Relaxed structures from a DFT study of CHCHC adsorbed on Si-terminated ZrSi2(021) (axes c < a < b)

They can include metastable forms and reference structures, such as a clean host or a free molecule. Learned potentials proposed many of the starting structures, and made any amorphous part.

A slab (C3H2Si36Zr18), relaxed in rev-vdW-DF2 with the first 30 atoms held:
59
Lattice="9.9472 0 0 -3.7619 9.2084 0 0 0 25" pbc="T T F"
Si 2.498 0.55 6
Si 4.559 3.619 6
Si 6.621 6.689 6
Si 7.399 1.712 6.352
Si -0.487 4.781 6.352
Si 1.575 7.851 6.352
Zr 9.669 0.187 7.045
Zr 1.783 3.256 7.045
Zr 3.845 6.326 7.045
Zr 4.782 1.242 7.301
Zr 6.844 4.311 7.301
Zr -1.041 7.381 7.301
Si -0.833 2.787 7.994
Si 1.229 5.856 7.994
Si 3.291 8.926 7.994
Si 2.007 0.879 8.345
Si 4.068 3.949 8.345
Si 6.13 7.018 8.345
Si 5.917 2.707 9.291
Si -1.969 5.777 9.291
Si 0.093 8.846 9.291
Si 8.756 0.8 9.642
Si 0.871 3.869 9.642
Si 2.932 6.939 9.642
Zr 3.141 2.345 10.335
Zr 5.202 5.414 10.335
Zr -2.683 8.484 10.335
Zr 6.14 0.33 10.591
Zr 8.202 3.4 10.591
Zr 0.316 6.469 10.591
Si 0.521 1.895 11.276
Si 2.569 4.954 11.279
Si 4.637 8.023 11.259
Si -2.447 6.105 11.637
Si 5.405 3.051 11.673
Si -0.419 9.195 11.651
Si 7.226 1.84 12.615
Si -0.651 4.859 12.614
Si 1.415 7.964 12.589
Si -3.54 9.079 12.919
Si 2.267 2.942 13.017
Si 4.293 5.988 13.015
Zr 4.536 1.391 13.641
Zr 6.612 4.486 13.631
Zr -1.225 7.531 13.604
Zr -0.403 2.374 13.924
Zr 1.644 5.562 13.887
Zr 3.749 8.668 13.874
Si 6.063 7.168 14.418
Si 1.868 0.966 14.478
Si 3.843 4.083 14.557
Si -0.895 4.979 14.95
Si 1.22 8.127 14.926
Si 6.904 2.12 15.057
C 8.385 1.031 15.371
C 5.065 7.809 15.858
C 4.576 9.084 16.199
H 4.735 7.004 16.529
H 3.94 9.109 17.097

A slab (C3H2Si36Zr18), relaxed in rev-vdW-DF2 with the first 30 atoms held:
59
Lattice="9.9472 0 0 -3.7619 9.2084 0 0 0 25" pbc="T T F"
Si 2.498 0.55 6
Si 4.559 3.619 6
Si 6.621 6.689 6
Si 7.399 1.712 6.352
Si -0.487 4.781 6.352
Si 1.575 7.851 6.352
Zr 9.669 0.187 7.045
Zr 1.783 3.256 7.045
Zr 3.845 6.326 7.045
Zr 4.782 1.242 7.301
Zr 6.844 4.311 7.301
Zr -1.041 7.381 7.301
Si -0.833 2.787 7.994
Si 1.229 5.856 7.994
Si 3.291 8.926 7.994
Si 2.007 0.879 8.345
Si 4.068 3.949 8.345
Si 6.13 7.018 8.345
Si 5.917 2.707 9.291
Si -1.969 5.777 9.291
Si 0.093 8.846 9.291
Si 8.756 0.8 9.642
Si 0.871 3.869 9.642
Si 2.932 6.939 9.642
Zr 3.141 2.345 10.335
Zr 5.202 5.414 10.335
Zr -2.683 8.484 10.335
Zr 6.14 0.33 10.591
Zr 8.202 3.4 10.591
Zr 0.316 6.469 10.591
Si 0.518 1.878 11.255
Si 2.578 4.956 11.28
Si 4.636 8.012 11.28
Si -0.417 9.175 11.637
Si 5.399 3.066 11.664
Si -2.487 6.125 11.659
Si 7.208 1.801 12.594
Si -0.643 4.893 12.6
Si 1.428 7.979 12.584
Si 2.221 2.956 12.992
Si 4.326 6.013 13.015
Si -3.554 9.042 13.009
Zr 4.478 1.413 13.604
Zr -1.269 7.559 13.63
Zr 6.628 4.471 13.673
Zr 3.77 8.638 13.84
Zr -0.452 2.44 13.867
Zr 1.665 5.598 13.868
Si 1.815 1.012 14.484
Si 3.819 4.093 14.545
Si 5.968 7.109 14.542
Si 1.23 8.185 14.92
Si 6.666 2.038 15.008
Si -0.854 5.172 15.013
C 8.112 3.638 15.431
C 8.171 1.306 15.839
C 8.704 2.574 16.196
H 8.391 0.395 16.405
H -0.456 2.73 16.944
